Relaxed structures from a DFT study of Ta on Ru's site at the coherent twin boundary on (10-12) in Ru (P63/mmc)

They can include metastable forms and reference structures, such as a clean host or a free molecule. Learned potentials proposed many of the starting structures, and made any amorphous part.

A guest at one site (Ru263Ta), relaxed in r2SCAN:
264
Lattice="8.1128 -6.3332 0 8.1128 6.3332 0 0 0 34.8499" pbc="T T T"
Ru 2.703 -0.399 0.455
Ru 5.408 -0.398 0.456
Ru 8.114 -0.397 0.455
Ru 10.816 -0.397 0.455
Ru 13.521 -0.398 0.456
Ru 8.114 5.935 0.455
Ru 5.409 -4.147 0.973
Ru 8.114 -4.146 0.973
Ru 10.816 -4.146 0.973
Ru 5.409 2.186 0.973
Ru 8.113 2.185 0.974
Ru 10.817 2.185 0.974
Ru 4.055 -2.14 2.011
Ru 6.759 -2.139 2.008
Ru 9.465 -2.138 2.014
Ru 12.171 -2.139 2.008
Ru 6.762 4.193 2.011
Ru 9.465 4.194 2.009
Ru 6.761 0.456 2.549
Ru 12.168 0.456 2.549
Ru 1.352 0.458 2.556
Ru 4.056 0.453 2.553
Ru 9.465 0.455 2.558
Ru 14.874 0.453 2.553
Ru 5.409 -3.862 3.602
Ru 8.114 -3.859 3.61
Ru 10.816 -3.859 3.61
Ru 5.408 2.471 3.602
Ru 8.113 2.472 3.609
Ru 10.816 2.472 3.609
Ru 2.704 -1.269 4.101
Ru 5.408 -1.272 4.101
Ru 8.118 -1.272 4.096
Ru 10.812 -1.272 4.096
Ru 13.522 -1.272 4.101
Ru 8.113 5.064 4.101
Ru 1.352 0.721 5.182
Ru 4.055 0.718 5.184
Ru 6.762 0.719 5.182
Ru 9.465 0.708 5.203
Ru 12.168 0.719 5.182
Ru 14.875 0.718 5.184
Ru 4.059 -3.033 5.703
Ru 6.76 -3.043 5.703
Ru 9.465 -3.027 5.725
Ru 12.17 -3.043 5.703
Ru 6.758 3.3 5.703
Ru 9.465 3.296 5.716
Ru 2.702 -1.035 6.685
Ru 5.4 -1.045 6.675
Ru 8.083 -1.039 6.682
Ru 10.847 -1.039 6.682
Ru 13.53 -1.045 6.675
Ru 8.115 5.298 6.685
Ru 8.115 -4.65 7.319
Ru 2.702 1.683 7.319
Ru 5.406 1.708 7.33
Ru 8.095 1.72 7.321
Ru 10.835 1.72 7.321
Ru 13.524 1.708 7.33
Ru 9.465 -2.798 8.64
Ru 4.065 -2.732 8.64
Ru 6.773 -2.738 8.64
Ru 12.157 -2.738 8.64
Ru 1.352 -0.165 8.64
Ru 4.06 -0.153 8.64
Ru 6.676 -0.15 8.64
Ta 9.465 -0.154 8.64
Ru 12.254 -0.15 8.64
Ru 14.87 -0.153 8.64
Ru 6.753 3.601 8.64
Ru 9.465 3.578 8.64
Ru 5.406 1.708 9.949
Ru 13.524 1.708 9.949
Ru 8.115 -4.65 9.96
Ru 2.702 1.683 9.96
Ru 8.095 1.72 9.958
Ru 10.835 1.72 9.958
Ru 2.702 -1.035 10.594
Ru 5.4 -1.045 10.604
Ru 8.083 -1.039 10.597
Ru 10.847 -1.039 10.597
Ru 13.53 -1.045 10.604
Ru 8.115 5.298 10.594
Ru 4.059 -3.033 11.577
Ru 6.76 -3.043 11.577
Ru 9.465 -3.027 11.554
Ru 12.17 -3.043 11.577
Ru 6.758 3.3 11.577
Ru 9.465 3.296 11.563
Ru 1.352 0.721 12.097
Ru 4.055 0.718 12.095
Ru 6.762 0.719 12.097
Ru 9.465 0.708 12.076
Ru 12.168 0.719 12.097
Ru 14.875 0.718 12.095
Ru 2.704 -1.269 13.178
Ru 5.408 -1.272 13.178
Ru 8.118 -1.272 13.183
Ru 10.812 -1.272 13.183
Ru 13.522 -1.272 13.178
Ru 8.113 5.064 13.178
Ru 5.409 -3.862 13.677
Ru 8.114 -3.859 13.67
Ru 10.816 -3.859 13.67
Ru 5.408 2.471 13.677
Ru 8.113 2.472 13.67
Ru 10.816 2.472 13.67
Ru 1.352 0.458 14.724
Ru 4.056 0.453 14.726
Ru 6.761 0.456 14.73
Ru 9.465 0.455 14.722
Ru 12.168 0.456 14.73
Ru 14.874 0.453 14.726
Ru 4.055 -2.14 15.268
Ru 6.759 -2.139 15.271
Ru 9.465 -2.138 15.265
Ru 12.171 -2.139 15.271
Ru 6.762 4.193 15.268
Ru 9.465 4.194 15.27
Ru 5.409 -4.147 16.306
Ru 8.114 -4.146 16.306
Ru 10.816 -4.146 16.306
Ru 5.409 2.186 16.306
Ru 8.113 2.185 16.305
Ru 10.817 2.185 16.305
Ru 2.703 -0.399 16.825
Ru 5.408 -0.398 16.823
Ru 8.114 -0.397 16.824
Ru 10.816 -0.397 16.824
Ru 13.521 -0.398 16.823
Ru 8.114 5.935 16.825
Ru 4.056 -2.419 17.891
Ru 6.761 -2.417 17.891
Ru 9.465 -2.418 17.889
Ru 12.169 -2.417 17.891
Ru 6.761 3.915 17.891
Ru 9.465 3.915 17.891
Ru 6.761 -5.002 18.409
Ru 9.465 -5.003 18.41
Ru 4.056 1.332 18.409
Ru 6.761 1.331 18.409
Ru 9.465 1.332 18.41
Ru 12.169 1.331 18.409
Ru 2.705 -0.677 19.447
Ru 5.409 -0.676 19.446
Ru 8.112 -0.677 19.446
Ru 10.818 -0.677 19.446
Ru 13.521 -0.676 19.446
Ru 8.113 5.656 19.447
Ru 5.409 -3.27 19.987
Ru 8.113 -3.27 19.987
Ru 10.817 -3.27 19.987
Ru 5.408 3.063 19.987
Ru 8.113 3.064 19.986
Ru 10.817 3.064 19.986
Ru 1.352 1.044 21.045
Ru 4.056 1.045 21.044
Ru 6.761 1.045 21.043
Ru 9.465 1.044 21.044
Ru 12.169 1.045 21.043
Ru 14.873 1.045 21.044
Ru 4.057 -1.544 21.538
Ru 6.761 -1.544 21.538
Ru 9.465 -1.545 21.538
Ru 12.169 -1.544 21.538
Ru 6.761 4.789 21.538
Ru 9.465 4.789 21.537
Ru 5.408 -3.534 22.616
Ru 8.113 -3.534 22.616
Ru 10.817 -3.534 22.616
Ru 5.409 2.799 22.616
Ru 8.113 2.799 22.616
Ru 10.817 2.799 22.616
Ru 8.112 -6.115 23.148
Ru 2.705 0.218 23.148
Ru 5.408 0.218 23.147
Ru 8.113 0.218 23.148
Ru 10.817 0.218 23.148
Ru 13.522 0.218 23.147
Ru 4.056 -1.78 24.115
Ru 6.761 -1.779 24.115
Ru 9.465 -1.78 24.115
Ru 12.169 -1.779 24.115
Ru 6.761 4.553 24.115
Ru 9.465 4.554 24.115
Ru 6.761 -4.509 24.756
Ru 9.465 -4.508 24.755
Ru 4.056 1.824 24.756
Ru 6.761 1.824 24.756
Ru 9.465 1.824 24.756
Ru 12.169 1.824 24.756
Ru 5.408 -2.657 26.065
Ru 8.113 -2.657 26.065
Ru 10.817 -2.657 26.065
Ru 2.704 -0.068 26.065
Ru 5.408 -0.068 26.065
Ru 8.113 -0.067 26.065
Ru 10.817 -0.067 26.065
Ru 13.522 -0.068 26.065
Ru 5.409 3.676 26.065
Ru 8.113 3.676 26.065
Ru 10.817 3.676 26.065
Ru 8.113 6.265 26.065
Ru 6.761 -4.509 27.373
Ru 9.465 -4.508 27.374
Ru 4.056 1.824 27.373
Ru 6.761 1.824 27.373
Ru 9.465 1.824 27.374
Ru 12.169 1.824 27.373
Ru 4.056 -1.78 28.014
Ru 6.761 -1.779 28.014
Ru 9.465 -1.78 28.014
Ru 12.169 -1.779 28.014
Ru 6.761 4.553 28.014
Ru 9.465 4.554 28.014
Ru 8.112 -6.115 28.981
Ru 2.705 0.218 28.981
Ru 5.408 0.218 28.982
Ru 8.113 0.218 28.981
Ru 10.817 0.218 28.981
Ru 13.522 0.218 28.982
Ru 5.408 -3.534 29.513
Ru 8.113 -3.534 29.514
Ru 10.817 -3.534 29.514
Ru 5.409 2.799 29.513
Ru 8.113 2.799 29.514
Ru 10.817 2.799 29.514
Ru 4.057 -1.544 30.591
Ru 6.761 -1.544 30.591
Ru 9.465 -1.545 30.592
Ru 12.169 -1.544 30.591
Ru 6.761 4.789 30.591
Ru 9.465 4.789 30.592
Ru 1.352 1.044 31.084
Ru 4.056 1.045 31.086
Ru 6.761 1.045 31.086
Ru 9.465 1.044 31.085
Ru 12.169 1.045 31.086
Ru 14.873 1.045 31.086
Ru 5.409 -3.27 32.143
Ru 8.113 -3.27 32.143
Ru 10.817 -3.27 32.143
Ru 5.408 3.063 32.143
Ru 8.113 3.064 32.143
Ru 10.817 3.064 32.143
Ru 2.705 -0.677 32.682
Ru 5.409 -0.676 32.683
Ru 8.112 -0.677 32.683
Ru 10.818 -0.677 32.683
Ru 13.521 -0.676 32.683
Ru 8.113 5.656 32.682
Ru 6.761 -5.002 33.72
Ru 9.465 -5.003 33.719
Ru 4.056 1.332 33.72
Ru 6.761 1.331 33.72
Ru 9.465 1.332 33.719
Ru 12.169 1.331 33.72
Ru 4.056 -2.419 34.238
Ru 6.761 -2.417 34.239
Ru 9.465 -2.418 34.24
Ru 12.169 -2.417 34.239
Ru 6.761 3.915 34.238
Ru 9.465 3.915 34.238

A guest at one site (Ru263Ta), relaxed in r2SCAN:
264
Lattice="8.1128 -6.3332 0 8.1128 6.3332 0 0 0 34.8499" pbc="T T T"
Ru 2.705 -0.4 0.455
Ru 5.408 -0.397 0.457
Ru 8.112 -0.397 0.458
Ru 10.818 -0.397 0.458
Ru 13.522 -0.397 0.457
Ru 8.112 5.934 0.455
Ru 5.409 -4.146 0.976
Ru 8.112 -4.148 0.973
Ru 10.818 -4.148 0.973
Ru 5.408 2.187 0.976
Ru 8.114 2.186 0.975
Ru 10.816 2.186 0.975
Ru 4.057 -2.139 2.012
Ru 6.761 -2.137 2.012
Ru 9.465 -2.142 2.014
Ru 12.169 -2.137 2.012
Ru 6.761 4.194 2.012
Ru 9.465 4.198 2.014
Ru 1.352 0.456 2.555
Ru 4.057 0.455 2.557
Ru 6.76 0.456 2.553
Ru 9.465 0.454 2.556
Ru 12.17 0.456 2.553
Ru 14.873 0.455 2.557
Ru 5.407 -3.862 3.612
Ru 8.108 -3.862 3.602
Ru 10.822 -3.862 3.602
Ru 5.41 2.472 3.612
Ru 8.112 2.473 3.61
Ru 10.818 2.473 3.61
Ru 2.705 -1.27 4.104
Ru 5.412 -1.273 4.106
Ru 8.112 -1.269 4.106
Ru 10.818 -1.269 4.106
Ru 13.518 -1.273 4.106
Ru 8.113 5.063 4.104
Ru 1.352 0.731 5.19
Ru 4.06 0.717 5.174
Ru 6.758 0.725 5.18
Ru 9.465 0.72 5.185
Ru 12.172 0.725 5.18
Ru 14.87 0.717 5.174
Ru 4.059 -3.032 5.717
Ru 6.765 -3.035 5.718
Ru 9.465 -3.028 5.705
Ru 12.165 -3.035 5.718
Ru 6.758 3.302 5.717
Ru 9.465 3.303 5.713
Ru 2.703 -1.043 6.687
Ru 5.416 -1.039 6.688
Ru 8.102 -1.026 6.686
Ru 10.828 -1.026 6.686
Ru 13.514 -1.039 6.688
Ru 8.114 5.29 6.687
Ru 8.095 -4.692 7.285
Ru 2.723 1.641 7.285
Ru 5.404 1.693 7.327
Ru 8.116 1.71 7.324
Ru 10.814 1.71 7.324
Ru 13.526 1.693 7.327
Ru 4.052 -2.75 8.64
Ru 6.771 -2.725 8.64
Ta 9.465 -2.735 8.64
Ru 12.159 -2.725 8.64
Ru 1.352 -0.155 8.64
Ru 4.059 -0.173 8.64
Ru 14.871 -0.173 8.64
Ru 6.767 -0.139 8.64
Ru 9.465 -0.134 8.64
Ru 12.163 -0.139 8.64
Ru 6.766 3.583 8.64
Ru 9.465 3.592 8.64
Ru 8.095 -4.692 9.994
Ru 2.723 1.641 9.994
Ru 5.404 1.693 9.952
Ru 8.116 1.71 9.955
Ru 10.814 1.71 9.955
Ru 13.526 1.693 9.952
Ru 2.703 -1.043 10.592
Ru 5.416 -1.039 10.591
Ru 8.102 -1.026 10.594
Ru 10.828 -1.026 10.594
Ru 13.514 -1.039 10.591
Ru 8.114 5.29 10.592
Ru 4.059 -3.032 11.562
Ru 6.765 -3.035 11.562
Ru 9.465 -3.028 11.574
Ru 12.165 -3.035 11.562
Ru 6.758 3.302 11.562
Ru 9.465 3.303 11.566
Ru 1.352 0.731 12.089
Ru 4.06 0.717 12.105
Ru 6.758 0.725 12.099
Ru 9.465 0.72 12.094
Ru 12.172 0.725 12.099
Ru 14.87 0.717 12.105
Ru 2.705 -1.27 13.175
Ru 5.412 -1.273 13.174
Ru 8.112 -1.269 13.173
Ru 10.818 -1.269 13.173
Ru 13.518 -1.273 13.174
Ru 8.113 5.063 13.175
Ru 5.407 -3.862 13.667
Ru 8.108 -3.862 13.677
Ru 10.822 -3.862 13.677
Ru 5.41 2.472 13.667
Ru 8.112 2.473 13.67
Ru 10.818 2.473 13.67
Ru 1.352 0.456 14.724
Ru 4.057 0.455 14.723
Ru 6.76 0.456 14.726
Ru 9.465 0.454 14.723
Ru 12.17 0.456 14.726
Ru 14.873 0.455 14.723
Ru 4.057 -2.139 15.267
Ru 6.761 -2.137 15.267
Ru 9.465 -2.142 15.266
Ru 12.169 -2.137 15.267
Ru 6.761 4.194 15.267
Ru 9.465 4.198 15.265
Ru 5.409 -4.146 16.303
Ru 8.112 -4.148 16.306
Ru 10.818 -4.148 16.306
Ru 5.408 2.187 16.303
Ru 8.114 2.186 16.305
Ru 10.816 2.186 16.305
Ru 2.705 -0.4 16.824
Ru 5.408 -0.397 16.822
Ru 8.112 -0.397 16.821
Ru 10.818 -0.397 16.821
Ru 13.522 -0.397 16.822
Ru 8.112 5.934 16.824
Ru 4.056 -2.418 17.888
Ru 6.761 -2.418 17.89
Ru 9.465 -2.418 17.889
Ru 12.169 -2.418 17.89
Ru 6.761 3.916 17.888
Ru 9.465 3.915 17.89
Ru 6.761 -5.001 18.409
Ru 9.465 -5.003 18.409
Ru 4.057 1.332 18.409
Ru 6.761 1.332 18.408
Ru 9.465 1.333 18.407
Ru 12.169 1.332 18.408
Ru 2.705 -0.677 19.446
Ru 5.408 -0.677 19.446
Ru 8.113 -0.677 19.445
Ru 10.817 -0.677 19.445
Ru 13.522 -0.677 19.446
Ru 8.112 5.656 19.446
Ru 5.409 -3.27 19.986
Ru 8.113 -3.27 19.986
Ru 10.817 -3.27 19.986
Ru 5.408 3.063 19.986
Ru 8.113 3.063 19.986
Ru 10.817 3.063 19.986
Ru 1.352 1.045 21.043
Ru 4.056 1.044 21.043
Ru 6.761 1.045 21.042
Ru 9.465 1.045 21.042
Ru 12.169 1.045 21.042
Ru 14.874 1.044 21.043
Ru 4.057 -1.544 21.537
Ru 6.761 -1.544 21.537
Ru 9.465 -1.544 21.537
Ru 12.169 -1.544 21.537
Ru 6.761 4.789 21.537
Ru 9.465 4.789 21.537
Ru 5.408 -3.534 22.616
Ru 8.113 -3.534 22.615
Ru 10.817 -3.534 22.615
Ru 5.409 2.799 22.616
Ru 8.113 2.799 22.615
Ru 10.817 2.799 22.615
Ru 8.113 -6.115 23.147
Ru 2.704 0.218 23.147
Ru 5.408 0.218 23.147
Ru 8.113 0.218 23.147
Ru 10.817 0.218 23.147
Ru 13.521 0.218 23.147
Ru 4.056 -1.78 24.115
Ru 6.761 -1.779 24.115
Ru 9.465 -1.78 24.115
Ru 12.169 -1.779 24.115
Ru 6.761 4.553 24.115
Ru 9.465 4.553 24.115
Ru 6.761 -4.509 24.756
Ru 9.465 -4.508 24.755
Ru 4.056 1.824 24.756
Ru 6.761 1.824 24.755
Ru 9.465 1.824 24.755
Ru 12.169 1.824 24.755
Ru 5.409 -2.657 26.065
Ru 8.113 -2.656 26.065
Ru 10.817 -2.656 26.065
Ru 2.704 -0.068 26.065
Ru 5.409 -0.068 26.065
Ru 8.113 -0.068 26.065
Ru 10.817 -0.068 26.065
Ru 13.521 -0.068 26.065
Ru 5.408 3.676 26.065
Ru 8.113 3.676 26.065
Ru 10.817 3.676 26.065
Ru 8.113 6.265 26.065
Ru 6.761 -4.509 27.374
Ru 9.465 -4.508 27.374
Ru 4.056 1.824 27.374
Ru 6.761 1.824 27.374
Ru 9.465 1.824 27.374
Ru 12.169 1.824 27.374
Ru 4.056 -1.78 28.014
Ru 6.761 -1.779 28.014
Ru 9.465 -1.78 28.014
Ru 12.169 -1.779 28.014
Ru 6.761 4.553 28.014
Ru 9.465 4.553 28.014
Ru 8.113 -6.115 28.982
Ru 2.704 0.218 28.982
Ru 5.408 0.218 28.982
Ru 8.113 0.218 28.982
Ru 10.817 0.218 28.982
Ru 13.521 0.218 28.982
Ru 5.408 -3.534 29.513
Ru 8.113 -3.534 29.514
Ru 10.817 -3.534 29.514
Ru 5.409 2.799 29.513
Ru 8.113 2.799 29.514
Ru 10.817 2.799 29.514
Ru 4.057 -1.544 30.592
Ru 6.761 -1.544 30.592
Ru 9.465 -1.544 30.592
Ru 12.169 -1.544 30.592
Ru 6.761 4.789 30.592
Ru 9.465 4.789 30.592
Ru 1.352 1.045 31.086
Ru 4.056 1.044 31.086
Ru 6.761 1.045 31.087
Ru 9.465 1.045 31.087
Ru 12.169 1.045 31.087
Ru 14.874 1.044 31.086
Ru 5.409 -3.27 32.143
Ru 8.113 -3.27 32.144
Ru 10.817 -3.27 32.144
Ru 5.408 3.063 32.143
Ru 8.113 3.063 32.143
Ru 10.817 3.063 32.143
Ru 2.705 -0.677 32.683
Ru 5.408 -0.677 32.684
Ru 8.113 -0.677 32.684
Ru 10.817 -0.677 32.684
Ru 13.522 -0.677 32.684
Ru 8.112 5.656 32.683
Ru 6.761 -5.001 33.721
Ru 9.465 -5.003 33.72
Ru 4.057 1.332 33.721
Ru 6.761 1.332 33.721
Ru 9.465 1.333 33.722
Ru 12.169 1.332 33.721
Ru 4.056 -2.418 34.241
Ru 6.761 -2.418 34.239
Ru 9.465 -2.418 34.24
Ru 12.169 -2.418 34.239
Ru 6.761 3.916 34.241
Ru 9.465 3.915 34.24

A guest at one site (Ru263Ta), relaxed in r2SCAN:
264
Lattice="8.1128 -6.3332 0 8.1128 6.3332 0 0 0 34.8499" pbc="T T T"
Ru 2.706 -0.403 0.45
Ru 5.409 -0.405 0.453
Ru 8.113 -0.403 0.453
Ru 10.817 -0.405 0.453
Ru 13.52 -0.403 0.45
Ru 8.113 5.93 0.454
Ru 5.409 -4.15 0.966
Ru 8.113 -4.153 0.973
Ru 10.816 -4.15 0.966
Ru 5.408 2.178 0.972
Ru 8.113 2.184 0.975
Ru 10.817 2.178 0.972
Ru 4.056 -2.147 2.003
Ru 6.76 -2.144 2.011
Ru 9.465 -2.144 2.011
Ru 12.17 -2.147 2.003
Ru 6.762 4.188 2.01
Ru 9.464 4.188 2.01
Ru 1.349 0.446 2.543
Ru 14.877 0.446 2.543
Ru 6.759 0.45 2.549
Ru 9.467 0.45 2.549
Ru 4.061 0.443 2.554
Ru 12.165 0.443 2.554
Ru 5.403 -3.871 3.596
Ru 8.113 -3.869 3.606
Ru 10.822 -3.871 3.596
Ru 5.409 2.468 3.612
Ru 8.113 2.465 3.605
Ru 10.816 2.468 3.612
Ru 2.707 -1.286 4.095
Ru 5.403 -1.271 4.1
Ru 8.113 -1.279 4.109
Ru 10.823 -1.271 4.1
Ru 13.518 -1.286 4.095
Ru 8.113 5.061 4.116
Ru 1.363 0.7 5.169
Ru 4.057 0.71 5.184
Ru 6.764 0.707 5.187
Ru 9.461 0.707 5.187
Ru 12.169 0.71 5.184
Ru 14.862 0.7 5.169
Ru 4.058 -3.038 5.713
Ru 6.739 -3.024 5.681
Ru 9.486 -3.024 5.681
Ru 12.168 -3.038 5.713
Ru 6.761 3.287 5.705
Ru 9.465 3.287 5.705
Ru 8.113 -1.059 6.692
Ru 2.704 -1.039 6.679
Ru 5.411 -1.037 6.697
Ru 10.815 -1.037 6.697
Ru 13.521 -1.039 6.679
Ru 8.113 5.269 6.693
Ta 8.113 -4.572 7.324
Ru 2.747 1.692 7.338
Ru 5.41 1.692 7.33
Ru 8.113 1.703 7.335
Ru 10.816 1.692 7.33
Ru 13.478 1.692 7.338
Ru 4.039 -2.758 8.642
Ru 12.186 -2.758 8.642
Ru 1.379 -0.158 8.636
Ru 4.039 -0.168 8.646
Ru 12.186 -0.168 8.646
Ru 14.847 -0.158 8.636
Ru 6.781 -0.146 8.639
Ru 9.445 -0.146 8.639
Ru 6.727 -2.716 8.72
Ru 9.499 -2.716 8.72
Ru 6.768 3.577 8.652
Ru 9.458 3.577 8.652
Ru 8.113 -4.665 10.004
Ru 2.704 1.697 9.953
Ru 5.409 1.69 9.96
Ru 8.113 1.698 9.957
Ru 10.816 1.69 9.96
Ru 13.522 1.697 9.953
Ru 2.705 -1.029 10.611
Ru 5.413 -1.016 10.598
Ru 8.113 -1.036 10.596
Ru 10.812 -1.016 10.598
Ru 13.52 -1.029 10.611
Ru 8.113 5.325 10.584
Ru 4.058 -3.026 11.565
Ru 6.755 -3.023 11.565
Ru 9.471 -3.023 11.565
Ru 12.168 -3.026 11.565
Ru 6.764 3.311 11.559
Ru 9.461 3.311 11.559
Ru 1.36 0.719 12.11
Ru 4.058 0.727 12.096
Ru 6.76 0.729 12.102
Ru 9.466 0.729 12.102
Ru 12.168 0.727 12.096
Ru 14.866 0.719 12.11
Ru 2.705 -1.262 13.176
Ru 5.409 -1.262 13.177
Ru 8.113 -1.265 13.173
Ru 10.817 -1.262 13.177
Ru 13.521 -1.262 13.176
Ru 8.113 5.064 13.177
Ru 8.113 -3.856 13.674
Ru 5.407 -3.85 13.673
Ru 10.819 -3.85 13.673
Ru 5.41 2.479 13.668
Ru 8.113 2.485 13.666
Ru 10.816 2.479 13.668
Ru 1.353 0.461 14.731
Ru 4.057 0.459 14.729
Ru 6.762 0.461 14.728
Ru 9.464 0.461 14.728
Ru 12.169 0.459 14.729
Ru 14.872 0.461 14.731
Ru 4.057 -2.133 15.268
Ru 6.761 -2.134 15.267
Ru 9.464 -2.134 15.267
Ru 12.169 -2.133 15.268
Ru 6.761 4.2 15.269
Ru 9.465 4.2 15.269
Ru 5.409 -4.141 16.306
Ru 8.113 -4.141 16.305
Ru 10.817 -4.141 16.306
Ru 5.409 2.194 16.303
Ru 8.113 2.189 16.306
Ru 10.817 2.194 16.303
Ru 2.704 -0.392 16.824
Ru 5.408 -0.392 16.825
Ru 8.113 -0.391 16.823
Ru 10.817 -0.392 16.825
Ru 13.521 -0.392 16.824
Ru 8.113 5.939 16.826
Ru 4.056 -2.413 17.89
Ru 6.761 -2.413 17.889
Ru 9.465 -2.413 17.889
Ru 12.17 -2.413 17.89
Ru 6.76 3.92 17.89
Ru 9.465 3.92 17.89
Ru 6.761 -4.998 18.409
Ru 9.465 -4.998 18.409
Ru 4.057 1.335 18.409
Ru 6.76 1.335 18.409
Ru 9.465 1.335 18.409
Ru 12.169 1.335 18.409
Ru 2.704 -0.673 19.447
Ru 5.409 -0.673 19.445
Ru 8.113 -0.673 19.446
Ru 10.817 -0.673 19.445
Ru 13.522 -0.673 19.447
Ru 8.113 5.66 19.446
Ru 5.409 -3.266 19.986
Ru 8.113 -3.266 19.985
Ru 10.817 -3.266 19.986
Ru 5.408 3.067 19.985
Ru 8.113 3.066 19.986
Ru 10.817 3.067 19.985
Ru 1.352 1.048 21.043
Ru 4.056 1.048 21.043
Ru 6.76 1.048 21.043
Ru 9.465 1.048 21.043
Ru 12.169 1.048 21.043
Ru 14.873 1.048 21.043
Ru 4.057 -1.542 21.537
Ru 6.761 -1.542 21.537
Ru 9.465 -1.542 21.537
Ru 12.169 -1.542 21.537
Ru 6.761 4.791 21.537
Ru 9.465 4.791 21.537
Ru 5.409 -3.532 22.615
Ru 8.113 -3.532 22.615
Ru 10.817 -3.532 22.615
Ru 5.409 2.801 22.615
Ru 8.113 2.801 22.615
Ru 10.817 2.801 22.615
Ru 8.113 -6.114 23.146
Ru 2.704 0.22 23.146
Ru 5.409 0.22 23.145
Ru 8.113 0.219 23.146
Ru 10.817 0.22 23.145
Ru 13.521 0.22 23.146
Ru 4.056 -1.778 24.115
Ru 6.761 -1.778 24.115
Ru 9.465 -1.778 24.115
Ru 12.169 -1.778 24.115
Ru 6.76 4.555 24.115
Ru 9.465 4.555 24.115
Ru 6.761 -4.509 24.755
Ru 9.465 -4.509 24.755
Ru 4.056 1.824 24.755
Ru 6.761 1.824 24.755
Ru 9.465 1.824 24.755
Ru 12.169 1.824 24.755
Ru 5.409 -2.658 26.063
Ru 8.113 -2.658 26.063
Ru 10.817 -2.658 26.063
Ru 2.704 -0.069 26.063
Ru 5.409 -0.069 26.064
Ru 8.113 -0.068 26.062
Ru 10.817 -0.069 26.064
Ru 13.521 -0.069 26.063
Ru 5.409 3.675 26.063
Ru 8.113 3.676 26.063
Ru 10.817 3.675 26.063
Ru 8.113 6.265 26.064
Ru 6.761 -4.51 27.372
Ru 9.465 -4.51 27.372
Ru 4.056 1.823 27.372
Ru 6.761 1.823 27.372
Ru 9.465 1.823 27.372
Ru 12.169 1.823 27.372
Ru 4.056 -1.782 28.012
Ru 6.761 -1.782 28.012
Ru 9.465 -1.782 28.012
Ru 12.169 -1.782 28.012
Ru 6.76 4.551 28.012
Ru 9.465 4.551 28.012
Ru 8.113 -6.119 28.979
Ru 2.704 0.215 28.98
Ru 5.408 0.215 28.979
Ru 8.113 0.215 28.981
Ru 10.817 0.215 28.979
Ru 13.521 0.215 28.98
Ru 5.409 -3.537 29.512
Ru 8.113 -3.538 29.512
Ru 10.817 -3.537 29.512
Ru 5.409 2.796 29.512
Ru 8.113 2.795 29.511
Ru 10.817 2.796 29.512
Ru 4.056 -1.548 30.589
Ru 6.761 -1.548 30.59
Ru 9.464 -1.548 30.59
Ru 12.169 -1.548 30.589
Ru 6.761 4.785 30.589
Ru 9.465 4.785 30.589
Ru 1.352 1.041 31.083
Ru 4.057 1.041 31.083
Ru 6.76 1.04 31.083
Ru 9.465 1.04 31.083
Ru 12.169 1.041 31.083
Ru 14.873 1.041 31.083
Ru 5.408 -3.274 32.141
Ru 8.113 -3.274 32.14
Ru 10.817 -3.274 32.141
Ru 5.409 3.059 32.14
Ru 8.113 3.059 32.142
Ru 10.817 3.059 32.14
Ru 2.703 -0.681 32.68
Ru 5.409 -0.682 32.68
Ru 8.113 -0.68 32.682
Ru 10.816 -0.682 32.68
Ru 13.522 -0.681 32.68
Ru 8.113 5.652 32.681
Ru 6.761 -5.007 33.717
Ru 9.464 -5.007 33.717
Ru 4.057 1.325 33.717
Ru 6.761 1.326 33.718
Ru 9.464 1.326 33.718
Ru 12.169 1.325 33.717
Ru 4.056 -2.425 34.236
Ru 6.761 -2.423 34.238
Ru 9.465 -2.423 34.238
Ru 12.17 -2.425 34.236
Ru 6.761 3.91 34.236
Ru 9.465 3.91 34.236
